Relaxed point defects in CaB2C2 (I4/mcm)

Each is one defect in a periodic cell, named by the atoms that it adds and removes. Nearby atoms may have rearranged, and its site needn't be the most stable one. Unless it was free, the lattice is the bulk crystal's, which may come from another functional.

Ca in place of one C atom (B32C31Ca17, charge +3, atomic moments summing to 0.5 μB), loosely relaxed in r2SCAN:
80
Lattice="5.3454 5.3454 -7.3912 5.3454 5.3454 7.3912 5.3454 -5.3454 -7.3912" pbc="T T T"
B 8.769 -0.736 -11.09
C 8.87 0.848 -11.064
C 11.542 1.818 -11.099
B 9.954 1.934 -11.086
Ca 8.035 2.719 -9.258
Ca 13.339 2.66 -9.26
B 7.482 -0.538 -7.707
C 8.935 -0.861 -7.427
B 8.755 0.734 -7.394
C 7.152 0.908 -7.418
C 9.821 1.813 -7.4
B 11.44 1.894 -7.385
B 6.084 1.989 -7.371
B 9.911 3.419 -7.384
C 11.505 3.481 -7.389
C 6.174 3.569 -7.359
C 14.169 4.437 -7.433
C 8.828 4.538 -7.38
B 12.573 4.557 -7.429
B 7.249 4.659 -7.366
B 5.884 -3.492 -6.987
Ca 10.671 5.366 -5.575
Ca 8.022 -2.629 -5.534
Ca 5.391 -0.002 -5.527
Ca 8.025 2.695 -5.525
Ca 5.321 5.241 -5.455
B 11.456 3.438 -3.887
C 11.556 1.837 -3.752
B 4.641 1.923 -3.762
B 9.941 7.311 -3.771
B 6.08 -1.939 -3.722
C 4.486 -1.826 -3.709
C 7.163 -0.853 -3.723
B 3.417 -0.738 -3.712
B 8.75 -0.735 -3.699
B 7.286 0.733 -3.695
C 3.551 0.849 -3.732
C 8.875 0.853 -3.65
C 6.219 1.822 -3.728
B 9.945 1.925 -3.72
B 6.105 3.407 -3.689
C 4.51 3.524 -3.717
C 9.852 3.535 -3.746
C 7.18 4.497 -3.66
C 12.515 4.497 -3.712
B 8.768 4.626 -3.694
B 7.282 6.089 -3.707
B 12.632 6.098 -3.702
C 8.875 6.219 -3.732
C 11.549 7.187 -3.731
Ca 5.331 -0.026 -1.867
Ca 3.026 2.641 -1.928
Ca 5.391 5.359 -1.86
Ca 10.659 5.717 -1.934
Ca 7.919 2.646 -1.842
Ca 11.054 3.036 -1.616
B 3.375 0.788 0.047
C 7.102 0.798 -0.043
C 4.483 1.839 0.029
B 6.07 1.909 0.004
B 4.663 3.414 0.014
C 6.244 3.504 0.018
B 7.331 4.572 0.025
C 7.204 6.154 0.02
C 9.852 7.155 0.029
B 9.929 8.746 0.01
B 8.652 0.636 0.051
C 1.754 0.972 0.074
C 8.985 4.421 0.082
B 8.801 6.041 0.053
C 9.73 1.711 0.29
B 9.877 3.216 0.408
Ca 8.039 7.999 1.817
Ca 7.917 2.648 1.931
Ca 5.369 5.351 1.86
B 6.08 3.432 3.692
C 4.49 3.54 3.662
C 7.164 4.511 3.716
B 7.299 6.094 3.691
Ca 5.324 5.24 5.544

Ca in place of one C atom (B32C31Ca17, charge +5, atomic moments summing to 0.5 μB), loosely relaxed in r2SCAN:
80
Lattice="5.3454 5.3454 -7.3912 5.3454 5.3454 7.3912 5.3454 -5.3454 -7.3912" pbc="T T T"
C 11.54 1.814 -11.134
B 9.951 1.932 -11.109
B 8.757 -0.741 -11.048
C 8.866 0.844 -11.049
Ca 8.05 2.706 -9.277
Ca 13.33 2.695 -9.277
B 7.481 -0.533 -7.456
C 8.932 -0.877 -7.425
B 8.753 0.735 -7.416
C 7.14 0.917 -7.416
C 9.826 1.814 -7.396
B 11.428 1.933 -7.385
B 6.069 1.993 -7.374
B 9.953 3.405 -7.384
C 11.537 3.519 -7.381
C 6.195 3.569 -7.368
C 8.869 4.5 -7.396
C 14.222 4.499 -7.391
B 7.324 4.578 -7.393
B 12.623 4.601 -7.399
B 5.964 -3.808 -7.082
Ca 10.692 5.361 -5.556
Ca 5.352 0.037 -5.502
Ca 8.037 2.691 -5.508
Ca 5.299 5.198 -5.371
B 6.073 -1.946 -3.764
C 7.158 -0.856 -3.768
B 4.636 1.921 -3.758
B 11.45 3.432 -3.83
B 9.938 7.307 -3.769
C 4.481 -1.828 -3.749
B 3.411 -0.739 -3.724
B 8.742 -0.739 -3.73
B 7.282 0.726 -3.725
C 3.547 0.846 -3.735
C 8.873 0.85 -3.669
C 6.214 1.816 -3.737
C 11.556 1.833 -3.693
B 9.943 1.922 -3.692
B 6.096 3.398 -3.685
C 4.5 3.517 -3.695
C 9.849 3.535 -3.689
C 7.171 4.491 -3.662
B 8.76 4.626 -3.683
B 7.278 6.083 -3.714
B 12.627 6.088 -3.662
C 8.871 6.214 -3.737
C 11.542 7.178 -3.711
C 12.508 4.492 -3.638
Ca 3.017 2.607 -1.957
Ca 10.628 5.704 -1.958
Ca 5.365 -0.034 -1.887
Ca 7.874 2.646 -1.908
Ca 5.376 5.374 -1.877
Ca 11.019 3.007 -1.569
B 3.443 0.725 0.004
C 1.847 0.942 -0.011
C 7.165 0.855 0.003
C 4.506 1.819 0.004
B 6.103 1.929 0.009
B 4.663 3.4 0.009
C 6.235 3.523 0.014
C 8.94 4.505 -0.005
B 7.254 4.64 -0.004
B 8.744 6.112 0.007
C 7.174 6.197 0
C 9.836 7.183 0.005
B 9.951 8.774 0.014
B 8.722 0.696 0.085
C 9.848 1.831 0.293
B 9.595 3.303 0.331
Ca 8.033 8.02 1.837
Ca 2.707 2.674 1.887
Ca 5.362 5.359 1.873
Ca 7.877 2.63 2.005
C 4.482 3.534 3.647
B 6.072 3.422 3.692
C 7.157 4.503 3.71
B 7.298 6.085 3.702
Ca 5.317 5.195 5.467

C in place of one B atom (B79C81Ca40, charge +1), relaxed in r2SCAN:
200
Lattice="10.6908 5.3454 -7.3912 -5.3454 10.6908 -7.3912 10.6908 5.3454 7.3912" pbc="T T T"
Ca 5.353 16.031 -12.925
B 7.274 11.427 -11.089
C 6.195 12.507 -11.086
B 4.602 12.62 -11.085
B 6.082 14.099 -11.085
C 4.488 14.213 -11.085
C 7.162 15.179 -11.085
B 8.755 15.292 -11.086
B 7.275 16.77 -11.078
C 8.87 16.885 -11.081
B 9.951 17.962 -11.079
Ca 5.338 10.69 -9.24
Ca 2.663 13.364 -9.242
Ca 8.012 13.361 -9.242
Ca 5.342 16.029 -9.236
Ca 10.694 16.027 -9.24
B 8.78 6.109 -7.392
C 9.876 7.207 -7.393
B 6.09 7.285 -7.391
B 4.597 8.762 -7.391
B 9.954 8.792 -7.392
C 0.848 8.87 -7.39
C 6.193 8.877 -7.39
C 11.587 8.915 -7.392
C -1.825 9.83 -7.392
C 3.514 9.841 -7.392
C 8.872 9.844 -7.392
B 1.921 9.957 -7.391
B 7.27 9.954 -7.391
B -1.94 11.418 -7.391
B 3.4 11.435 -7.392
B 8.745 11.428 -7.391
C 12.503 11.446 -7.39
C -3.524 11.544 -7.391
C 7.157 11.544 -7.39
C 1.802 11.558 -7.391
C -0.878 12.506 -7.392
C 4.483 12.51 -7.392
C 9.834 12.489 -7.391
B 11.415 12.548 -7.39
B 0.714 12.636 -7.391
B 6.075 12.625 -7.391
B 4.591 14.101 -7.391
B 9.964 14.08 -7.391
C 6.193 14.217 -7.39
C 11.567 14.155 -7.39
C 8.887 15.169 -7.392
B 7.284 15.288 -7.391
B 12.629 15.262 -7.391
B 8.767 16.768 -7.392
B 14.096 16.769 -7.392
C 7.172 16.879 -7.391
C 12.502 16.866 -7.391
C 9.842 17.853 -7.392
B 11.434 17.959 -7.391
B 15.299 19.454 -7.392
Ca 5.345 5.344 -5.548
Ca -2.677 8.01 -5.544
Ca 2.668 8.016 -5.549
Ca 8.013 8.027 -5.536
Ca 13.368 7.998 -5.494
Ca -0.002 10.686 -5.54
Ca 5.336 10.69 -5.543
Ca 10.67 10.694 -5.493
Ca 2.665 13.364 -5.54
Ca 8.014 13.361 -5.54
Ca 13.366 13.364 -5.519
Ca 5.34 16.03 -5.547
Ca 10.692 16.028 -5.543
Ca 16.03 16.031 -5.541
Ca 13.364 18.707 -5.543
B 6.084 3.409 -3.7
C 4.489 3.522 -3.696
C 1.816 4.488 -3.691
C 7.162 4.49 -3.701
B 3.411 4.602 -3.698
B 8.755 4.602 -3.699
B 1.93 6.083 -3.698
B 7.276 6.084 -3.703
C -1.823 6.195 -3.7
C 3.524 6.195 -3.696
C 8.87 6.196 -3.703
C 0.85 7.161 -3.697
C 6.196 7.162 -3.699
C 11.543 7.161 -3.694
B -0.746 7.276 -3.702
B 4.603 7.275 -3.702
B 9.948 7.274 -3.695
B 0.736 8.755 -3.699
B 6.081 8.755 -3.695
B 11.428 8.754 -3.691
C -0.857 8.867 -3.699
C 4.488 8.867 -3.698
C 9.834 8.868 -3.692
C 15.18 8.867 -3.694
C 1.815 9.834 -3.697
C 7.16 9.834 -3.692
C 12.507 9.834 -3.702
B 3.41 9.948 -3.699
B 8.752 9.946 -3.686
B 14.102 9.947 -3.692
B 1.931 11.427 -3.694
B 7.274 11.427 -3.694
B 12.621 11.428 -3.693
C 3.523 11.54 -3.695
C 8.868 11.54 -3.69
C 14.214 11.54 -3.692
C 0.852 12.508 -3.693
C 6.196 12.507 -3.698
C 11.541 12.506 -3.696
C 16.887 12.508 -3.693
B 4.602 12.62 -3.696
B 9.945 12.622 -3.688
B 15.294 12.62 -3.688
B 6.082 14.099 -3.698
B 11.427 14.101 -3.694
B 16.772 14.101 -3.697
C 4.488 14.213 -3.695
C 9.834 14.213 -3.69
C 15.179 14.213 -3.692
C 7.162 15.179 -3.699
C 12.506 15.179 -3.696
C 17.851 15.18 -3.701
B 8.755 15.292 -3.695
B 14.101 15.293 -3.692
B 7.275 16.77 -3.705
B 12.621 16.773 -3.697
C 8.87 16.885 -3.7
C 14.214 16.886 -3.694
C 11.543 17.853 -3.7
B 9.951 17.963 -3.702
Ca 2.677 2.652 -1.898
Ca 5.347 5.346 -1.871
Ca -0.02 5.35 -1.898
Ca 2.673 8.019 -1.872
Ca 5.341 10.685 -1.85
Ca 18.703 13.373 -1.855
Ca 5.354 16.031 -1.858
Ca 10.69 16.032 -1.851
Ca 8.016 8.01 -1.847
Ca 13.364 8.013 -1.837
Ca 10.69 10.685 -1.838
Ca 16.037 10.69 -1.843
Ca 2.671 13.362 -1.849
Ca 8.012 13.356 -1.847
Ca 13.357 13.362 -1.842
B 0.771 1.937 0
B 4.528 3.397 0
C 6.136 3.546 0.001
C 3.428 4.486 0
C 8.846 4.481 0
C 1.901 4.574 0
B 7.242 4.608 0.001
B 3.413 6.086 0
B 8.749 6.075 0
C 7.154 6.196 0.001
C 4.477 7.151 0
C 9.836 7.151 -0.001
B 6.078 7.272 0.001
B 11.433 7.266 0
B 9.949 8.747 0
B 4.602 8.751 0
B 15.305 8.756 0
C 6.19 8.86 0.001
C 11.545 8.862 0.001
C 16.904 8.871 0.001
C 3.527 9.829 -0.001
C 8.868 9.827 -0.001
C 14.222 9.835 -0.001
B 7.273 9.941 0.001
B 12.625 9.944 0.001
C 19.578 9.859 -0.001
B 17.982 9.96 0.001
B 8.752 11.423 0
B 14.106 11.428 0
C 7.157 11.533 0.001
C 12.51 11.539 0.001
C 17.873 11.559 0.001
C 4.481 12.511 -0.001
C 9.833 12.503 -0.001
C 15.184 12.511 -0.001
B 6.078 12.616 0.001
B 11.429 12.619 0.001
B 9.948 14.095 0
C 6.199 14.21 0.001
B 7.276 15.287 0.001
Ca 8.017 8.01 1.847
Ca 13.365 8.013 1.837
Ca 10.689 10.685 1.838
Ca 5.345 5.346 1.872
B 6.084 3.409 3.699
C 7.161 4.49 3.699
B 8.755 4.602 3.7
B 7.276 6.084 3.702
C 8.87 6.196 3.705
C 11.543 7.161 3.693
B 9.948 7.274 3.697
B 11.428 8.754 3.691
C 9.834 8.868 3.695
B 8.752 9.946 3.687

B in place of one C atom (B81C79Ca40, charge -1), relaxed in r2SCAN:
200
Lattice="10.6908 5.3454 -7.3912 -5.3454 10.6908 -7.3912 10.6908 5.3454 7.3912" pbc="T T T"
B 7.277 11.431 -11.086
C 6.197 12.51 -11.089
B 4.603 12.622 -11.086
B 6.084 14.104 -11.09
C 4.49 14.215 -11.087
C 7.163 15.181 -11.086
B 8.757 15.293 -11.084
B 7.277 16.777 -11.091
C 8.87 16.886 -11.086
B 9.946 17.969 -11.09
Ca 5.339 10.692 -9.237
Ca 2.667 13.364 -9.237
Ca 8.011 13.358 -9.237
Ca 5.346 16.035 -9.245
Ca 10.687 16.034 -9.239
B 8.741 6.069 -7.392
C 9.811 7.14 -7.392
B 6.072 7.27 -7.391
B 4.589 8.754 -7.391
B 9.894 8.756 -7.391
C 0.859 8.861 -7.39
C 6.172 8.866 -7.39
B 11.555 8.883 -7.387
C -1.807 9.822 -7.392
C 3.518 9.838 -7.392
C 8.806 9.83 -7.393
B 1.928 9.945 -7.39
B 7.238 9.954 -7.391
B -1.94 11.42 -7.392
B 3.402 11.432 -7.391
B 8.742 11.424 -7.393
C -3.534 11.482 -7.391
C 1.808 11.537 -7.39
C 7.143 11.554 -7.391
C 12.561 11.61 -7.39
C -0.864 12.516 -7.392
C 4.477 12.514 -7.392
C 9.838 12.501 -7.392
B 0.733 12.619 -7.391
B 6.071 12.628 -7.391
B 11.445 12.644 -7.391
B 4.598 14.107 -7.391
B 9.943 14.098 -7.391
C 6.188 14.219 -7.39
C 11.533 14.231 -7.39
C 8.861 15.175 -7.391
B 7.269 15.292 -7.39
B 12.619 15.3 -7.39
B 8.753 16.769 -7.391
B 14.101 16.776 -7.391
C 7.161 16.885 -7.39
C 12.507 16.889 -7.39
C 9.831 17.847 -7.392
B 11.426 17.963 -7.391
B 15.292 19.439 -7.391
Ca 10.686 5.352 -5.564
Ca 8.025 8.012 -5.563
Ca 13.354 8.027 -5.58
Ca 10.7 10.681 -5.58
Ca 5.339 5.342 -5.543
Ca -2.668 8.015 -5.544
Ca 2.67 8.014 -5.542
Ca -0.007 10.687 -5.545
Ca 5.338 10.692 -5.545
Ca 2.669 13.363 -5.545
Ca 8.012 13.358 -5.545
Ca 13.371 13.371 -5.546
Ca 10.686 16.034 -5.542
Ca 16.038 16.036 -5.541
Ca 13.362 18.707 -5.545
B 6.084 3.414 -3.696
C 4.491 3.525 -3.696
C 1.819 4.493 -3.711
C 7.163 4.493 -3.696
B 3.411 4.603 -3.698
B 8.758 4.605 -3.695
B 1.931 6.084 -3.697
B 7.278 6.087 -3.696
C -1.82 6.196 -3.692
C 3.527 6.198 -3.694
C 8.871 6.197 -3.689
C 0.854 7.165 -3.695
C 6.199 7.166 -3.698
C 11.544 7.164 -3.689
B -0.739 7.273 -3.688
B 4.605 7.277 -3.695
B 9.951 7.277 -3.691
B 0.74 8.758 -3.694
B 6.087 8.759 -3.7
B 11.431 8.758 -3.699
C -0.855 8.868 -3.69
C 4.491 8.871 -3.697
C 9.837 8.869 -3.688
C 15.182 8.87 -3.693
C 1.818 9.838 -3.697
C 7.163 9.838 -3.697
C 12.51 9.839 -3.683
B 3.412 9.95 -3.697
B 8.76 9.949 -3.7
B 14.101 9.949 -3.693
B 1.93 11.432 -3.697
B 7.277 11.431 -3.696
B 12.622 11.43 -3.695
C 3.524 11.543 -3.696
C 8.871 11.542 -3.697
C 14.218 11.544 -3.696
C 0.851 12.51 -3.698
C 6.197 12.51 -3.694
C 11.545 12.511 -3.697
C 16.89 12.512 -3.694
B 4.603 12.622 -3.695
B 9.952 12.619 -3.701
B 15.295 12.622 -3.695
B 6.084 14.104 -3.692
B 11.431 14.103 -3.697
B 16.778 14.105 -3.691
C 4.49 14.215 -3.694
C 9.836 14.214 -3.699
C 15.182 14.217 -3.693
C 7.163 15.182 -3.697
C 12.508 15.184 -3.695
C 17.854 15.184 -3.695
B 8.757 15.293 -3.697
B 14.103 15.295 -3.694
B 7.277 16.777 -3.692
B 12.62 16.777 -3.694
C 8.87 16.886 -3.694
C 14.215 16.889 -3.693
C 11.542 17.856 -3.694
B 9.946 17.969 -3.69
Ca 8.021 8.024 -1.853
Ca 13.361 8.014 -1.855
Ca 10.694 10.69 -1.856
Ca 2.661 2.683 -1.811
Ca 0.01 5.334 -1.811
Ca 5.352 5.353 -1.845
Ca 2.68 8.025 -1.844
Ca 5.349 10.691 -1.849
Ca 16.031 10.688 -1.848
Ca 2.67 13.362 -1.846
Ca 8.021 13.36 -1.847
Ca 13.361 13.36 -1.85
Ca 18.715 13.357 -1.827
Ca 10.685 16.032 -1.846
B 0.736 1.878 0.001
B 4.626 3.431 0
C 6.214 3.519 0.002
C 3.592 4.545 0
C 8.873 4.498 -0.001
B 7.284 4.606 0.001
B 2.009 4.682 0.002
B 3.455 6.129 0
B 8.763 6.09 -0.001
C 7.173 6.204 0.001
C 4.524 7.198 -0.002
C 9.84 7.167 -0.001
B 6.105 7.293 0
B 11.433 7.275 0.001
B 4.619 8.778 0
B 9.956 8.759 0
B 15.29 8.75 0
C 6.215 8.886 0.001
C 11.547 8.866 0.001
C 16.881 8.862 0.002
C 3.527 9.842 0
C 8.882 9.84 -0.001
C 14.215 9.83 -0.001
C 19.551 9.819 0
B 12.623 9.943 0
B 17.959 9.94 0.001
B 7.292 9.957 0.001
B 8.766 11.431 0
B 14.098 11.423 0
C 7.173 11.544 0.001
C 12.508 11.535 0.001
C 17.835 11.531 0.001
C 4.49 12.501 0
C 9.844 12.505 -0.001
C 15.169 12.504 -0.001
B 6.086 12.611 0.001
B 11.434 12.614 0
B 9.959 14.095 0
C 6.198 14.193 0.002
B 7.284 15.26 0.001
Ca 5.352 5.354 1.846
Ca 10.69 5.344 1.854
Ca 8.022 8.023 1.854
Ca 13.363 8.014 1.855
Ca 10.692 10.69 1.856
B 6.084 3.414 3.695
C 7.163 4.493 3.695
B 8.758 4.605 3.697
B 7.278 6.088 3.697
C 8.871 6.197 3.692
C 11.544 7.164 3.688
B 9.951 7.277 3.693
B 11.431 8.758 3.696
C 9.837 8.87 3.689
B 8.76 9.949 3.701
Ca 10.687 5.353 5.565
